Relaxed surfaces of SiAs2Cd2Br2 (P-4m2)

Miller indices refer to the conventional cell with roughly a = 4.0 Å, c = 12.2 Å. A slab's termination, or an adsorbate's site, needn't be the most stable one. Unless it was free, the lattice is the bulk crystal's, which may come from another functional.

A (001) slab (2 As, 2 Br, 2 Cd and 1 Si atoms), relaxed in r2SCAN+rVV10:
7
Lattice="3.9757 0 0 0 3.9757 0 0 0 23.8372" pbc="T T F"
Br 0 1.988 7.189
Cd 1.988 1.988 8.886
As 1.988 0 10.564
Si 0 0 11.919
As 0 1.988 13.273
Cd 1.988 1.988 14.951
Br 1.988 0 16.648
